Relaxed structures: P41212 Ti5Si4(001) on P63/mmc Tm(10-11)

3 cells of Ti5Si4(001) on 6 of Tm(10-11), with [100] along [2-1-1-3]; the film is strained by +3.0% and −2.8% in the plane and +0.1% along its normal. The learned potential PET-MAD placed the film on the substrate, for up to three pairs of terminations. DFT then relaxed up to 6 Å on each side of the interface, with the rest of the substrate held and the rest of the film rigid, and the same atoms of each slab alone.

The interface (48 Si, 60 Ti and 60 Tm atoms), relaxed in r2SCAN+rVV10:
168
Lattice="1.7739 6.2926 0 -19.5133 6.2926 0 0 0 38.4" pbc="T T F"
Tm 0.005 1.013 6.74
Tm -15.96 7.306 6.74
Tm -12.412 7.306 6.74
Tm -8.864 7.306 6.74
Tm -5.317 7.306 6.74
Tm -1.769 7.306 6.74
Tm -10.645 4.383 7.176
Tm -7.097 4.383 7.176
Tm -3.549 4.383 7.176
Tm -0.001 4.383 7.176
Tm -15.966 10.675 7.176
Tm -12.419 10.675 7.176
Tm -5.32 2.489 9.397
Tm -1.772 2.489 9.397
Tm -17.737 8.781 9.397
Tm -14.19 8.781 9.397
Tm -10.642 8.781 9.397
Tm -7.094 8.781 9.397
Tm -15.967 5.866 9.864
Tm -12.419 5.866 9.864
Tm -8.872 5.866 9.864
Tm -5.324 5.866 9.864
Tm -1.776 5.866 9.864
Tm -17.741 12.159 9.864
Tm -10.644 3.99 12.238
Tm -7.096 3.99 12.238
Tm -3.548 3.99 12.238
Tm 0 3.99 12.238
Tm -15.965 10.283 12.238
Tm -12.417 10.283 12.238
Tm -1.774 1.094 12.685
Tm -17.739 7.386 12.685
Tm -14.191 7.386 12.685
Tm -10.644 7.386 12.685
Tm -7.096 7.386 12.685
Tm -3.548 7.386 12.685
Tm -15.979 5.672 14.707
Tm -8.789 5.436 14.886
Tm -1.837 5.374 14.916
Tm -12.534 5.468 14.964
Tm -5.313 5.552 15.026
Tm -3.631 2.406 15.119
Tm -8.989 8.866 15.237
Tm -17.678 11.862 15.175
Tm -7.003 2.614 15.349
Tm -15.73 9.091 15.264
Tm -0.026 2.636 15.356
Tm -12.377 8.768 15.499
Tm -10.46 6.145 17.564
Tm -0.366 6.971 17.611
Tm -17.318 7.695 17.575
Tm -3.667 4.121 17.669
Tm -13.644 11.081 17.676
Tm -7.299 9.037 17.825
Tm -7.052 5.601 18.665
Tm -3.985 7.445 18.708
Tm -13.693 7.7 18.741
Tm -10.615 9.515 18.745
Tm -0.543 3.534 18.8
Tm -17.037 11.328 18.775
Ti -3.143 2.274 20.128
Ti -9.663 4.388 20.143
Si -4.661 4.866 20.125
Si -11.201 6.913 20.115
Si -17.629 8.901 20.128
Ti -16.197 6.411 20.152
Si -0.016 6.05 20.264
Si -6.507 8.153 20.312
Si -13.061 10.241 20.299
Ti -8.849 7.495 20.81
Ti -2.32 5.372 20.863
Ti -15.347 9.547 20.921
Ti 0.062 1.179 21.007
Ti -6.43 3.332 21.02
Ti -12.975 5.401 21.035
Si -1.408 3.161 21.642
Si -7.911 5.299 21.624
Si -3.17 7.686 21.555
Si -9.699 9.784 21.565
Si -16.21 11.847 21.59
Si -14.447 7.346 21.651
Ti 0.951 4.359 22.072
Ti -5.542 6.491 22.107
Ti -12.066 8.575 22.084
Ti -4.009 3.721 22.443
Ti -10.518 5.816 22.442
Ti -17.031 7.886 22.47
Ti -2.521 1.023 22.884
Ti -9.022 3.139 22.868
Ti -15.532 5.207 22.903
Si -3.157 6.004 23.239
Si -9.664 8.1 23.225
Si -16.192 10.181 23.261
Si -0.037 2.227 23.399
Si -6.538 4.345 23.396
Si -13.044 6.431 23.404
Ti -5.676 2.068 23.935
Ti -12.18 4.16 23.945
Ti -1.59 4.179 23.989
Ti -18.687 6.255 23.957
Ti -8.094 6.283 23.991
Ti -14.603 8.373 23.993
Si 0.293 5.591 24.561
Si -6.21 7.698 24.559
Si -12.71 9.778 24.564
Si -3.407 2.664 24.74
Si -9.91 4.762 24.738
Si -16.415 6.852 24.751
Ti -4.792 5.154 25.096
Ti -11.293 7.25 25.093
Ti -17.814 9.341 25.108
Ti -2.12 6.545 25.51
Ti -8.624 8.642 25.51
Ti -15.128 10.74 25.51
Ti -1.176 1.62 25.882
Ti -7.68 3.718 25.882
Ti -14.184 5.815 25.882
Si -4.491 7.488 26.267
Si -10.995 9.586 26.267
Si -17.5 11.683 26.267
Si -2.576 4.113 26.441
Si -9.08 6.211 26.441
Si -15.585 8.308 26.441
Ti -0.325 4.811 26.969
Ti -6.83 6.908 26.969
Ti -13.334 9.006 26.969
Ti -4.472 2.672 27.071
Ti -10.977 4.77 27.071
Ti -17.481 6.867 27.071
Si 0.527 2.487 27.582
Si -5.977 4.585 27.582
Si -12.482 6.682 27.582
Si -1.04 7.088 27.765
Si -7.544 9.185 27.765
Si -14.049 11.283 27.765
Ti -3.54 5.851 28.112
Ti -10.044 7.948 28.112
Ti -16.549 10.046 28.112
Ti -0.334 0.182 28.55
Ti -6.838 2.28 28.55
Ti -13.343 4.378 28.55
Ti -1.856 2.914 29.028
Ti -8.36 5.012 29.028
Ti -14.865 7.11 29.028
Si 0.503 4.161 29.273
Si -6.001 6.259 29.273
Si -12.505 8.356 29.273
Si -4.316 1.686 29.423
Si -10.821 3.784 29.423
Si -17.325 5.881 29.423
Ti -5.126 3.995 30.008
Ti -11.631 6.092 30.008
Ti -18.135 8.19 30.008
Ti -0.907 6.061 30.074
Ti -7.412 8.159 30.074
Ti -13.916 10.257 30.074
Si -2.888 4.771 30.703
Si -9.393 6.869 30.703
Si -15.897 8.966 30.703
Ti -4.339 7.043 30.888
Ti -10.844 9.14 30.888
Ti -17.348 11.238 30.888
Si -0.785 1.123 31.016
Si -7.289 3.22 31.016
Si -13.793 5.318 31.016
Ti -0.597 3.635 31.453
Ti -7.101 5.733 31.453
Ti -13.606 7.83 31.453

The strained slab of P41212 Ti5Si4(001) alone (48 Si and 60 Ti atoms), relaxed in r2SCAN+rVV10:
108
Lattice="1.7739 6.2926 0 -19.5133 6.2926 0 0 0 25.6" pbc="T T F"
Si -4.467 4.535 6.999
Si -10.972 6.634 7
Si -17.476 8.73 6.999
Ti -3.166 2.264 7.165
Ti -9.671 4.362 7.165
Ti -16.175 6.459 7.165
Si -0.132 6.303 7.478
Si -6.637 8.401 7.478
Si -13.141 10.498 7.478
Ti 0.122 1.244 8.02
Ti -6.382 3.341 8.02
Ti -12.886 5.439 8.02
Ti -2.33 5.354 7.953
Ti -8.834 7.452 7.953
Ti -15.339 9.549 7.953
Si -3.168 7.673 8.63
Si -9.673 9.771 8.63
Si -16.177 11.868 8.63
Si -1.429 3.15 8.727
Si -7.934 5.248 8.727
Si -14.438 7.345 8.727
Ti 0.962 4.338 8.976
Ti -5.543 6.436 8.976
Ti -12.046 8.532 8.975
Ti -3.997 3.687 9.506
Ti -10.502 5.784 9.506
Ti -17.006 7.882 9.506
Ti -2.537 1.055 10.002
Ti -9.041 3.152 10.002
Ti -15.545 5.25 10.002
Si -3.183 6 10.29
Si -9.688 8.097 10.29
Si -16.192 10.195 10.29
Si -0.019 2.247 10.426
Si -6.523 4.345 10.426
Si -13.028 6.442 10.426
Ti -5.682 2.07 10.999
Ti -12.186 4.167 10.999
Ti -1.594 4.191 11.046
Ti -18.691 6.265 10.999
Ti -8.099 6.288 11.046
Ti -14.603 8.386 11.046
Si 0.296 5.59 11.612
Si -6.208 7.687 11.612
Si -12.712 9.785 11.612
Si -3.422 2.685 11.808
Si -9.927 4.782 11.808
Si -16.431 6.88 11.808
Ti -4.801 5.158 12.156
Ti -11.306 7.255 12.156
Ti -17.81 9.353 12.156
Ti -2.13 6.556 12.569
Ti -8.634 8.653 12.569
Ti -15.138 10.751 12.569
Ti -1.186 1.631 12.941
Ti -7.69 3.729 12.941
Ti -14.194 5.826 12.941
Si -4.501 7.499 13.326
Si -11.005 9.597 13.326
Si -17.51 11.694 13.326
Si -2.586 4.124 13.5
Si -9.09 6.222 13.5
Si -15.595 8.319 13.5
Ti -0.335 4.822 14.028
Ti -6.84 6.919 14.028
Ti -13.344 9.017 14.028
Ti -4.482 2.683 14.13
Ti -10.987 4.78 14.13
Ti -17.491 6.878 14.13
Si 0.517 2.498 14.641
Si -5.988 4.596 14.641
Si -12.492 6.693 14.641
Si -1.05 7.099 14.824
Si -7.554 9.196 14.824
Si -14.059 11.294 14.824
Ti -3.55 5.862 15.171
Ti -10.054 7.959 15.171
Ti -16.559 10.057 15.171
Ti -0.344 0.193 15.609
Ti -6.848 2.291 15.609
Ti -13.353 4.389 15.609
Ti -1.866 2.925 16.087
Ti -8.37 5.023 16.087
Ti -14.875 7.121 16.087
Si 0.493 4.172 16.332
Si -6.011 6.27 16.332
Si -12.515 8.367 16.332
Si -4.326 1.697 16.482
Si -10.831 3.795 16.482
Si -17.335 5.892 16.482
Ti -5.136 4.006 17.067
Ti -11.641 6.103 17.067
Ti -0.917 6.073 17.133
Ti -18.145 8.201 17.067
Ti -7.422 8.17 17.133
Ti -13.926 10.268 17.133
Si -2.898 4.782 17.762
Si -9.403 6.88 17.762
Si -15.907 8.977 17.762
Ti -4.349 7.054 17.947
Ti -10.854 9.151 17.947
Ti -17.358 11.249 17.947
Si -0.795 1.134 18.075
Si -7.299 3.231 18.075
Si -13.803 5.329 18.075
Ti -0.607 3.646 18.512
Ti -7.111 5.744 18.512
Ti -13.616 7.841 18.512

The interface (48 Si, 60 Ti and 60 Tm atoms), relaxed in r2SCAN+rVV10:
168
Lattice="1.7739 6.2926 0 -19.5133 6.2926 0 0 0 38.4" pbc="T T F"
Tm 0.005 1.013 6.943
Tm -15.96 7.306 6.943
Tm -12.412 7.306 6.943
Tm -8.864 7.306 6.943
Tm -5.317 7.306 6.943
Tm -1.769 7.306 6.943
Tm -10.645 4.383 7.379
Tm -7.097 4.383 7.379
Tm -3.549 4.383 7.379
Tm -0.001 4.383 7.379
Tm -15.966 10.675 7.379
Tm -12.419 10.675 7.379
Tm -5.32 2.489 9.6
Tm -1.772 2.489 9.6
Tm -17.737 8.781 9.6
Tm -14.19 8.781 9.6
Tm -10.642 8.781 9.6
Tm -7.094 8.781 9.6
Tm -15.967 5.866 10.066
Tm -12.419 5.866 10.066
Tm -8.872 5.866 10.066
Tm -5.324 5.866 10.066
Tm -1.776 5.866 10.066
Tm -17.741 12.159 10.066
Tm -10.644 3.99 12.441
Tm -7.096 3.99 12.441
Tm -3.548 3.99 12.441
Tm 0 3.99 12.441
Tm -15.965 10.283 12.441
Tm -12.417 10.283 12.441
Tm -1.774 1.094 12.888
Tm -17.739 7.386 12.888
Tm -14.191 7.386 12.888
Tm -10.644 7.386 12.888
Tm -7.096 7.386 12.888
Tm -3.548 7.386 12.888
Tm -8.883 5.445 15.043
Tm -17.772 11.996 15.034
Tm -12.446 5.29 15.081
Tm -7.102 2.514 15.249
Tm -16.067 5.504 15.207
Tm -5.448 5.463 15.264
Tm -3.553 2.566 15.382
Tm -15.846 8.89 15.408
Tm -1.818 5.539 15.525
Tm 0.174 2.816 15.581
Tm -12.402 8.669 15.646
Tm -8.647 8.766 15.955
Tm -1.448 1.308 17.919
Tm -14.357 6.16 17.897
Tm -10.549 6.328 17.852
Tm -4.019 7.33 17.879
Tm -17.291 7.753 17.892
Tm -7.688 3.931 17.991
Tm -17.171 10.965 17.954
Tm -4.01 4.037 18.054
Tm -10.864 9.783 18.295
Tm -7.273 7.065 19.033
Tm -0.83 4.645 19.094
Tm -13.955 9.16 19.059
Ti -10.411 3.608 19.71
Ti -3.918 1.432 19.787
Ti -17.011 5.572 19.838
Si -3.308 5.51 20.398
Ti -12.174 6.279 20.415
Si -9.81 7.662 20.357
Ti -18.772 8.314 20.447
Si -16.425 9.62 20.36
Ti -5.687 4.188 20.486
Si -14.56 5.058 20.571
Si -1.629 0.819 20.701
Si -8.1 3.015 20.679
Ti -2.527 3.176 21.218
Ti -9.015 5.341 21.165
Ti -15.531 7.34 21.164
Ti -4.795 7.377 21.24
Ti -11.31 9.455 21.317
Ti -17.822 11.529 21.26
Si -0.212 3.828 21.938
Si -6.713 5.999 21.919
Si -13.238 8.052 21.892
Si -11.202 4.601 22.037
Si -4.716 2.498 22.067
Si -17.732 6.677 22.06
Ti -14.639 10.543 22.336
Ti -1.66 6.366 22.397
Ti -8.13 8.48 22.374
Ti -4.307 4.976 22.789
Ti -10.801 7.078 22.77
Ti -17.32 9.148 22.785
Ti -0.453 1.443 23.194
Ti -6.961 3.585 23.175
Ti -13.453 5.659 23.161
Si -1.946 4.027 23.575
Si -8.444 6.142 23.56
Si -14.952 8.216 23.551
Si -3.841 7.378 23.725
Si -10.324 9.477 23.725
Si -16.84 11.551 23.723
Ti 0.407 4.595 24.307
Ti -6.098 6.702 24.311
Ti -12.601 8.798 24.287
Ti -3.733 2.535 24.411
Ti -10.226 4.647 24.399
Ti -16.742 6.729 24.4
Si -0.436 6.918 24.873
Si -6.937 9.024 24.865
Si -13.436 11.117 24.86
Si -11.847 6.524 25.049
Si -5.345 4.424 25.058
Si -18.352 8.614 25.058
Ti -2.877 5.683 25.445
Ti -9.381 7.781 25.445
Ti -15.886 9.878 25.445
Ti -1.34 2.93 25.833
Ti -7.844 5.028 25.833
Ti -14.348 7.126 25.833
Ti -6.323 2.303 26.241
Ti -12.828 4.401 26.241
Ti -19.332 6.498 26.241
Si -0.482 5.239 26.592
Si -6.986 7.336 26.592
Si -13.491 9.434 26.592
Si -3.873 3.548 26.797
Si -10.377 5.646 26.797
Si -16.882 7.743 26.797
Ti -3.001 1.282 27.293
Ti -9.505 3.38 27.293
Ti -16.01 5.477 27.293
Ti -5.414 5.506 27.338
Ti -11.919 7.603 27.338
Ti -18.423 9.701 27.338
Si -3.543 6.918 27.98
Si -10.048 9.016 27.98
Si -16.552 11.113 27.98
Si -0.729 1.851 28.099
Si -7.233 3.948 28.099
Si -13.738 6.046 28.099
Ti -2.072 4.391 28.432
Ti -8.577 6.489 28.432
Ti -15.081 8.586 28.432
Ti 0.56 5.756 28.86
Ti -5.945 7.853 28.86
Ti -12.449 9.951 28.86
Ti -5.026 2.938 29.359
Ti -11.531 5.035 29.359
Ti -18.035 7.133 29.359
Si -1.833 6.783 29.642
Si -8.337 8.881 29.642
Si -14.842 10.978 29.642
Si 0.137 3.31 29.708
Si -6.367 5.408 29.708
Si -12.872 7.505 29.708
Ti -4.128 6.126 30.4
Ti -10.633 8.223 30.4
Ti -17.137 10.321 30.4
Ti -1.748 1.858 30.465
Ti -8.252 3.956 30.465
Ti -14.757 6.053 30.465
Si -3.142 3.889 30.885
Si -9.646 5.986 30.885
Si -16.151 8.084 30.885
Ti -0.886 5.038 31.176
Ti -7.391 7.135 31.176
Ti -13.895 9.233 31.176
Si 1.425 6.202 31.259
Si -5.08 8.299 31.259
Si -11.584 10.397 31.259

The strained slab of P41212 Ti5Si4(001) alone (48 Si and 60 Ti atoms), relaxed in r2SCAN+rVV10:
108
Lattice="1.7739 6.2926 0 -19.5133 6.2926 0 0 0 25.6" pbc="T T F"
Ti -4.042 1.401 7.096
Ti -10.546 3.498 7.096
Ti -17.051 5.596 7.096
Si -3.442 5.494 7.543
Si -9.946 7.591 7.543
Si -16.451 9.689 7.543
Ti -5.686 4.114 7.722
Ti -12.191 6.212 7.722
Ti -18.695 8.31 7.722
Si -1.58 0.996 7.872
Si -8.084 3.094 7.872
Si -14.588 5.192 7.872
Ti -2.548 3.279 8.407
Ti -9.052 5.377 8.407
Ti -15.557 7.474 8.407
Ti -4.885 7.395 8.496
Ti -11.389 9.492 8.496
Ti -17.894 11.59 8.496
Si -0.201 3.804 9.191
Si -6.705 5.901 9.191
Si -13.21 7.999 9.191
Si -4.707 2.467 9.281
Si -11.212 4.565 9.281
Si -17.716 6.662 9.281
Ti -1.649 6.379 9.527
Ti -8.153 8.477 9.528
Ti -14.658 10.575 9.527
Ti -4.313 4.96 10.014
Ti -10.818 7.057 10.014
Ti -17.322 9.155 10.014
Ti -0.435 1.443 10.436
Ti -6.939 3.54 10.436
Ti -13.444 5.638 10.436
Si -1.946 4.032 10.786
Si -8.45 6.13 10.786
Si -14.955 8.227 10.786
Si -3.834 7.367 10.954
Si -10.338 9.464 10.954
Si -16.843 11.562 10.954
Ti 0.406 4.595 11.533
Ti -6.098 6.692 11.533
Ti -12.602 8.79 11.533
Ti -3.73 2.537 11.625
Ti -10.234 4.635 11.625
Ti -16.738 6.732 11.625
Si -0.442 6.913 12.098
Si -6.947 9.011 12.098
Si -13.451 11.108 12.098
Si -5.336 4.418 12.291
Si -11.841 6.516 12.291
Si -18.345 8.614 12.291
Ti -2.878 5.675 12.674
Ti -9.383 7.772 12.674
Ti -15.887 9.87 12.674
Ti -1.341 2.922 13.062
Ti -7.846 5.02 13.062
Ti -14.35 7.117 13.062
Ti -6.325 2.295 13.47
Ti -12.829 4.392 13.47
Ti -19.334 6.49 13.47
Si -0.483 5.23 13.821
Si -6.988 7.328 13.821
Si -13.492 9.425 13.821
Si -3.874 3.54 14.026
Si -10.379 5.637 14.026
Si -16.883 7.735 14.026
Ti -3.002 1.274 14.522
Ti -9.507 3.371 14.522
Ti -16.011 5.469 14.522
Ti -5.416 5.497 14.567
Ti -11.92 7.595 14.567
Ti -18.425 9.693 14.567
Si -3.545 6.91 15.209
Si -10.049 9.008 15.209
Si -16.553 11.105 15.209
Si -0.73 1.842 15.328
Si -7.235 3.94 15.328
Si -13.739 6.037 15.328
Ti -2.074 4.383 15.661
Ti -8.578 6.48 15.661
Ti -15.082 8.578 15.661
Ti 0.558 5.747 16.089
Ti -5.946 7.845 16.089
Ti -12.45 9.942 16.089
Ti -5.028 2.929 16.588
Ti -11.532 5.027 16.588
Ti -18.036 7.125 16.588
Si 0.135 3.302 16.937
Si -6.369 5.399 16.937
Si -1.834 6.775 16.871
Si -12.873 7.497 16.937
Si -8.339 8.872 16.871
Si -14.843 10.97 16.871
Ti -4.13 6.117 17.629
Ti -10.634 8.215 17.629
Ti -17.139 10.312 17.629
Ti -1.749 1.85 17.694
Ti -8.254 3.947 17.694
Ti -14.758 6.045 17.694
Si -3.143 3.88 18.114
Si -9.648 5.978 18.114
Si -16.152 8.075 18.114
Ti -0.888 5.029 18.405
Ti -7.392 7.127 18.405
Ti -13.897 9.224 18.405
Si 1.423 6.193 18.488
Si -5.081 8.291 18.488
Si -11.586 10.388 18.488

The interface (48 Si, 60 Ti and 60 Tm atoms), relaxed in r2SCAN+rVV10:
168
Lattice="1.7739 6.2926 0 -19.5133 6.2926 0 0 0 38.4" pbc="T T F"
Tm 0.005 1.013 6.747
Tm -15.96 7.306 6.747
Tm -12.412 7.306 6.747
Tm -8.864 7.306 6.747
Tm -5.317 7.306 6.747
Tm -1.769 7.306 6.747
Tm -10.645 4.383 7.183
Tm -7.097 4.383 7.183
Tm -3.549 4.383 7.183
Tm -0.001 4.383 7.183
Tm -15.966 10.675 7.183
Tm -12.419 10.675 7.183
Tm -5.32 2.489 9.404
Tm -1.772 2.489 9.404
Tm -17.737 8.781 9.404
Tm -14.19 8.781 9.404
Tm -10.642 8.781 9.404
Tm -7.094 8.781 9.404
Tm -15.967 5.866 9.87
Tm -12.419 5.866 9.87
Tm -8.872 5.866 9.87
Tm -5.324 5.866 9.87
Tm -1.776 5.866 9.87
Tm -17.741 12.159 9.87
Tm -10.644 3.99 12.245
Tm -7.096 3.99 12.245
Tm -3.548 3.99 12.245
Tm 0 3.99 12.245
Tm -15.965 10.283 12.245
Tm -12.417 10.283 12.245
Tm -1.774 1.094 12.692
Tm -17.739 7.386 12.692
Tm -14.191 7.386 12.692
Tm -10.644 7.386 12.692
Tm -7.096 7.386 12.692
Tm -3.548 7.386 12.692
Tm -9.059 5.317 14.754
Tm -12.412 5.564 14.8
Tm -15.853 5.504 14.903
Tm -17.874 11.716 14.863
Tm -1.729 5.601 14.998
Tm -5.3 5.575 15.077
Tm -3.402 2.745 15.261
Tm -7.075 2.663 15.389
Tm -8.79 8.538 15.427
Tm -12.293 8.947 15.412
Tm -15.925 8.957 15.359
Tm 0.096 2.381 15.453
Tm -17.787 6.054 17.436
Tm -14.205 7.098 17.515
Tm -7.819 5.401 17.618
Tm -3.191 7.543 17.597
Tm -11.639 4.263 17.651
Tm -1.446 3.828 17.937
Tm 0.191 6.616 18.261
Tm -6.872 8.449 18.598
Tm -13.354 10.339 18.571
Tm -4.636 4.688 18.673
Tm -10.814 7.224 18.692
Tm -17.363 9.163 18.734
Si -3.085 2.458 19.635
Si -15.979 6.675 19.643
Si -9.533 4.667 19.66
Ti -0.421 1.884 20.402
Ti -6.998 3.952 20.425
Ti -13.442 6.068 20.388
Ti -3.67 7.559 20.407
Ti -10.107 9.729 20.407
Ti -16.599 11.802 20.37
Ti -2.106 4.589 21.021
Si 0.44 5.905 21.105
Ti -8.538 6.711 21.092
Ti -15.021 8.78 21.075
Si -17.427 7.687 21.345
Si -6.078 8.033 21.253
Si -12.541 10.152 21.253
Si -4.489 3.452 21.392
Si -10.952 5.631 21.364
Ti -5.33 5.728 21.918
Ti -11.819 7.859 21.932
Ti -18.327 9.928 21.897
Ti -2.901 1.456 21.987
Ti -9.423 3.608 22.017
Ti -15.911 5.681 22.02
Si -3.024 6.363 22.647
Si -16.024 10.564 22.642
Si -1.05 2.946 22.716
Si -14.031 7.132 22.742
Si -9.52 8.489 22.667
Si -7.546 5.046 22.756
Ti -6.189 2.61 23.142
Ti -12.651 4.72 23.128
Ti -19.177 6.8 23.075
Ti -0.618 5.388 23.472
Ti -7.124 7.492 23.526
Ti -13.619 9.586 23.519
Ti -3.277 3.989 23.891
Ti -9.784 6.111 23.901
Ti -16.282 8.188 23.89
Si -4.742 6.56 24.294
Si -11.243 8.674 24.302
Si -17.753 10.765 24.279
Si -1.902 1.507 24.426
Si -8.417 3.618 24.458
Si -14.912 5.714 24.452
Ti -2.393 7.128 25.026
Ti -8.897 9.232 25.043
Ti -15.405 11.328 25.028
Ti -0.03 2.972 25.081
Ti -6.534 5.067 25.103
Ti -13.031 7.17 25.096
Si -5.016 3.154 25.612
Si -11.521 5.251 25.612
Si -18.025 7.349 25.612
Si -1.655 4.857 25.789
Si -8.159 6.954 25.789
Si -14.663 9.052 25.789
Ti 0.829 6.11 26.168
Ti -5.676 8.207 26.168
Ti -12.18 10.305 26.168
Ti -4.136 5.461 26.546
Ti -10.64 7.559 26.546
Ti -17.145 9.656 26.546
Ti -2.618 2.723 26.97
Ti -9.123 4.821 26.97
Ti -15.627 6.918 26.97
Si -3.263 7.77 27.327
Si -9.768 9.867 27.327
Si -16.272 11.965 27.327
Si -0.178 3.964 27.483
Si -6.683 6.061 27.483
Si -13.187 8.159 27.483
Ti -5.807 3.794 28.034
Ti -12.311 5.891 28.034
Ti -18.816 7.989 28.034
Ti -1.725 5.929 28.087
Ti -8.229 8.027 28.087
Ti -14.734 10.124 28.087
Si -1.617 1.048 28.716
Si -8.121 3.145 28.716
Si -14.625 5.243 28.716
Si -3.536 4.382 28.841
Si -10.04 6.479 28.841
Si -16.545 8.577 28.841
Ti -4.892 6.892 29.085
Ti -11.397 8.989 29.085
Ti -17.901 11.087 29.085
Ti -3.966 2.006 29.644
Ti -10.471 4.104 29.644
Ti -16.975 6.201 29.644
Ti -1.284 3.384 29.891
Ti -7.789 5.482 29.891
Ti -14.293 7.579 29.891
Si 0.095 0.758 30.423
Si -6.409 2.856 30.423
Si -12.914 4.953 30.423
Si -2.799 5.925 30.514
Si -9.303 8.023 30.514
Si -15.808 10.12 30.514
Ti -4.666 4.393 31.119
Ti -11.171 6.491 31.119
Ti -0.48 6.493 31.052
Ti -17.675 8.588 31.119
Ti -6.984 8.591 31.052
Ti -13.488 10.688 31.052
Si 0.541 4.324 31.436
Si -5.964 6.421 31.436
Si -12.468 8.519 31.436

The strained slab of P41212 Ti5Si4(001) alone (48 Si and 60 Ti atoms), relaxed in r2SCAN+rVV10:
108
Lattice="1.7739 6.2926 0 -19.5133 6.2926 0 0 0 25.6" pbc="T T F"
Si -3.163 2.51 6.92
Si -9.667 4.607 6.92
Si -16.171 6.705 6.92
Ti -3.627 7.617 7.646
Ti -10.132 9.714 7.646
Ti -16.636 11.812 7.646
Ti -0.517 1.953 7.678
Ti -7.021 4.05 7.678
Ti -13.526 6.148 7.678
Si 0.423 5.931 8.313
Si -6.082 8.028 8.313
Si -12.586 10.126 8.313
Ti -2.016 4.485 8.401
Ti -8.52 6.582 8.401
Ti -15.025 8.68 8.401
Si -4.492 3.517 8.612
Si -10.996 5.614 8.611
Si -17.501 7.712 8.611
Ti -5.371 5.772 9.206
Ti -11.875 7.87 9.206
Ti -18.38 9.967 9.206
Ti -2.922 1.486 9.27
Ti -9.426 3.584 9.27
Ti -15.931 5.681 9.27
Si -3.036 6.359 9.854
Si -9.54 8.456 9.854
Si -16.045 10.554 9.854
Si -1.026 2.895 10.02
Si -7.53 4.993 10.02
Si -14.034 7.09 10.02
Ti -6.171 2.586 10.354
Ti -12.675 4.684 10.354
Ti -19.18 6.781 10.354
Ti -0.619 5.377 10.729
Ti -7.123 7.474 10.729
Ti -13.627 9.572 10.729
Ti -3.285 3.985 11.146
Ti -9.79 6.082 11.146
Ti -16.294 8.18 11.146
Si -4.746 6.552 11.537
Si -11.251 8.649 11.537
Si -17.755 10.747 11.537
Si -1.905 1.488 11.708
Si -8.409 3.585 11.708
Si -14.914 5.683 11.708
Ti -0.022 2.949 12.347
Ti -6.527 5.047 12.347
Ti -13.031 7.144 12.347
Ti -2.4 7.114 12.26
Ti -8.904 9.211 12.26
Ti -15.409 11.309 12.26
Si -5.013 3.134 12.854
Si -11.517 5.231 12.854
Si -18.021 7.329 12.854
Si -1.651 4.837 13.031
Si -8.155 6.934 13.031
Si -14.659 9.032 13.031
Ti 0.833 6.09 13.409
Ti -5.672 8.187 13.409
Ti -12.176 10.285 13.409
Ti -4.132 5.441 13.788
Ti -10.636 7.538 13.788
Ti -17.141 9.636 13.788
Ti -2.614 2.703 14.211
Ti -9.119 4.801 14.211
Ti -15.623 6.898 14.211
Si -3.26 7.75 14.568
Si -9.764 9.847 14.568
Si -16.268 11.945 14.568
Si -0.174 3.943 14.725
Si -6.679 6.041 14.725
Si -13.183 8.139 14.725
Ti -5.803 3.774 15.276
Ti -12.307 5.871 15.276
Ti -1.721 5.909 15.329
Ti -18.812 7.969 15.276
Ti -8.225 8.007 15.329
Ti -14.73 10.104 15.329
Si -1.613 1.027 15.957
Si -8.117 3.125 15.957
Si -14.621 5.222 15.957
Si -3.532 4.361 16.083
Si -10.036 6.459 16.083
Si -16.541 8.556 16.083
Ti -4.888 6.872 16.326
Ti -11.393 8.969 16.326
Ti -17.897 11.066 16.326
Ti -3.962 1.986 16.886
Ti -10.467 4.083 16.886
Ti -16.971 6.181 16.886
Ti -1.28 3.364 17.133
Ti -7.785 5.461 17.133
Ti -14.289 7.559 17.133
Si 0.099 0.738 17.665
Si -6.405 2.836 17.665
Si -12.91 4.933 17.665
Si -2.795 5.905 17.756
Si -9.299 8.003 17.756
Si -15.804 10.1 17.756
Ti -0.476 6.473 18.294
Ti -6.98 8.571 18.294
Ti -13.484 10.668 18.294
Ti -4.662 4.373 18.361
Ti -11.167 6.471 18.361
Ti -17.671 8.568 18.361
Si 0.545 4.303 18.678
Si -5.96 6.401 18.678
Si -12.464 8.498 18.678
